Relaxed surfaces of HgCd3Se4 (I-42m)

Miller indices refer to the conventional cell with roughly a = 6.1 Å, c = 12.2 Å. A slab's termination, or an adsorbate's site, needn't be the most stable one. Unless it was free, the lattice is the bulk crystal's, which may come from another functional.

A (001) slab (9 Cd, 3 Hg and 12 Se atoms), relaxed in r2SCAN+rVV10 with the first 14 atoms held:
24
Lattice="6.1107 0 0 0 6.1107 0 0 0 32.7218" pbc="T T F"
Se 4.593 1.517 11.766
Se 1.517 4.593 11.766
Cd 0 0 13.304
Hg 3.055 3.055 13.304
Se 1.517 1.517 14.842
Se 4.593 4.593 14.842
Cd 3.055 0 16.361
Cd 0 3.055 16.361
Se 4.573 1.538 17.88
Se 1.538 4.573 17.88
Hg 0 0 19.418
Cd 3.055 3.055 19.418
Se 1.538 1.538 20.956
Se 4.573 4.573 20.956
Hg 0 0 8.503
Se 1.729 1.729 8.648
Se 4.381 4.381 8.648
Cd 3.055 0 10.227
Cd 0 3.055 10.227
Cd 3.055 0 22.494
Cd 0 3.055 22.494
Se 4.38 1.73 24.061
Se 1.73 4.38 24.061
Cd 0 0 24.189

A (102) slab (15 Cd, 5 Hg and 20 Se atoms), relaxed in r2SCAN+rVV10:
40
Lattice="6.1107 0 0 0 17.2882 0 0 0 23.0524" pbc="T T F"
Se 1.484 4.366 7.002
Se 1.538 8.659 6.968
Se 1.486 12.963 7.049
Se 1.485 17.252 7.007
Hg 2.647 2.165 7.699
Cd 2.748 6.497 7.724
Cd 2.74 10.82 7.739
Cd 2.726 15.113 7.754
Cd 0.107 4.341 9.245
Cd 0.128 0.01 9.259
Se 4.703 2.17 9.341
Hg 0.268 8.662 9.255
Cd 0.123 12.948 9.294
Se 4.72 6.521 9.392
Se 4.708 10.784 9.419
Se 4.72 15.126 9.398
Se 1.581 0.044 11.509
Cd 3.171 2.178 11.485
Se 1.612 4.334 11.47
Cd 3.169 6.489 11.526
Se 1.581 12.934 11.544
Hg 3.097 15.133 11.526
Se 1.612 8.644 11.582
Cd 3.171 10.8 11.567
Se 4.708 2.193 13.633
Se 4.72 6.456 13.661
Se 4.703 10.808 13.711
Se 4.72 15.14 13.654
Cd 0.123 0.03 13.758
Hg 0.268 4.316 13.798
Cd 0.107 8.637 13.807
Cd 0.128 12.968 13.794
Cd 2.74 2.157 15.314
Cd 2.748 6.481 15.329
Cd 2.726 15.153 15.299
Hg 2.647 10.813 15.353
Se 1.486 0.015 16.003
Se 1.485 13.014 16.045
Se 1.538 4.319 16.085
Se 1.484 8.612 16.051

A (001) slab (9 Cd, 3 Hg and 12 Se atoms), relaxed in r2SCAN+rVV10 with the first 12 atoms held:
24
Lattice="6.1107 0 0 0 6.1107 0 0 0 31.1836" pbc="T T F"
Cd 0 0 11.766
Hg 3.055 3.055 11.766
Se 1.517 1.517 13.304
Se 4.593 4.593 13.304
Cd 3.055 0 14.823
Cd 0 3.055 14.823
Se 4.573 1.538 16.341
Se 1.538 4.573 16.341
Hg 0 0 17.88
Cd 3.055 3.055 17.88
Se 1.538 1.538 19.418
Se 4.573 4.573 19.418
Se 2.201 2.201 7.241
Se 3.91 3.91 7.241
Cd 3.055 0 8.673
Cd 0 3.055 8.673
Se 4.636 1.475 10.227
Se 1.475 4.636 10.227
Cd 3.055 0 20.955
Cd 0 3.055 20.955
Se 4.381 1.729 22.526
Se 1.729 4.381 22.526
Cd 0 0 22.698
Hg 3.055 3.055 25.607

A (110) slab (9 Cd, 3 Hg and 12 Se atoms), relaxed in r2SCAN+rVV10 with the first 8 atoms held:
24
Lattice="7.4867 0 0 -2.4991 7.0572 0 0 0 25.1967" pbc="T T F"
Cd 0 0 11.511
Se -0.018 2.64 11.511
Hg 2.494 3.529 11.511
Se 2.493 6.193 11.511
Cd 3.743 0 13.671
Se 3.75 2.641 13.686
Cd -1.25 3.529 13.671
Se -1.243 6.169 13.657
Se -0.068 2.726 7.007
Se 2.395 6.211 7.007
Hg 7.115 0.263 7.726
Cd 2.186 3.746 7.744
Cd -1.179 3.5 9.259
Cd 1.295 7.001 9.259
Se 3.813 2.596 9.383
Se -1.212 6.148 9.395
Se 0.036 2.607 15.791
Se 2.542 6.154 15.791
Cd 2.534 3.501 15.916
Hg -2.371 6.967 15.976
Cd 3.43 0.243 17.464
Cd 5.903 3.743 17.464
Se 3.645 2.715 18.166
Se -1.288 6.201 18.23

A (114) slab (30 Cd, 10 Hg and 40 Se atoms), relaxed in r2SCAN+rVV10 with the first 32 atoms held:
80
Lattice="8.6418 0 0 0 21.1717 0 0 0 25.6104" pbc="T T F"
Cd 2.16 0.002 10.934
Cd 6.481 0.002 10.934
Se 2.146 2.643 10.926
Se 6.496 2.643 10.926
Cd 2.16 10.588 10.934
Cd 6.481 10.588 10.934
Se 2.175 13.229 10.926
Se 6.467 13.229 10.926
Cd 0 3.531 12.182
Hg 4.321 3.531 12.182
Se 0 6.171 12.198
Se 4.321 6.195 12.181
Hg 0 14.117 12.182
Cd 4.321 14.117 12.182
Se 0 16.781 12.181
Se 4.321 16.757 12.198
Cd 2.16 7.06 13.429
Cd 6.481 7.06 13.429
Se 2.146 9.701 13.421
Se 6.496 9.701 13.421
Cd 2.16 17.646 13.429
Cd 6.481 17.646 13.429
Se 2.175 20.287 13.421
Se 6.467 20.287 13.421
Hg 0 0.004 14.677
Cd 4.321 0.004 14.677
Se 4.321 2.644 14.693
Se 0 2.668 14.677
Cd 0 10.59 14.677
Hg 4.321 10.59 14.677
Se 0 13.23 14.693
Se 4.321 13.254 14.677
Se 4.3 2.906 6.971
Se 8.622 2.886 6.997
Se 0.02 13.491 6.971
Se 4.34 13.472 6.997
Cd 4.307 0.846 8.25
Hg 8.633 0.8 8.224
Se 2.129 6.327 8.201
Se 6.421 6.32 8.183
Cd 0.014 11.432 8.25
Hg 4.33 11.386 8.224
Se 2.192 16.913 8.201
Se 6.541 16.906 8.183
Cd 2.16 3.734 8.376
Cd 6.443 3.726 8.377
Cd 2.161 14.32 8.376
Cd 6.52 14.312 8.377
Hg 8.584 6.518 9.557
Cd 4.279 6.662 9.584
Hg 4.379 17.104 9.557
Cd 0.042 17.248 9.584
Se 0.002 9.526 9.796
Se 4.322 9.508 9.816
Se 4.319 20.112 9.796
Se 8.641 20.094 9.816
Se 1.63 6.196 15.88
Se 5.94 6.195 15.917
Se 2.691 16.782 15.88
Se 7.023 16.78 15.917
Cd 6.512 3.529 16.004
Cd 2.194 3.612 15.985
Cd 6.45 14.115 16.004
Cd 2.127 14.198 15.985
Cd 3.563 7.623 16.604
Cd 0.758 18.209 16.604
Hg 7.603 7.885 16.703
Hg 5.36 18.471 16.703
Se 0.626 9.668 17.143
Se 3.695 20.254 17.143
Se 4.916 9.681 17.16
Se 8.047 20.267 17.16
Cd 0.238 1.398 18.024
Cd 4.556 1.379 18.023
Cd 4.083 11.984 18.024
Cd 8.406 11.965 18.023
Se 2.357 2.743 18.465
Se 6.665 2.742 18.494
Se 1.964 13.329 18.465
Se 6.298 13.328 18.494
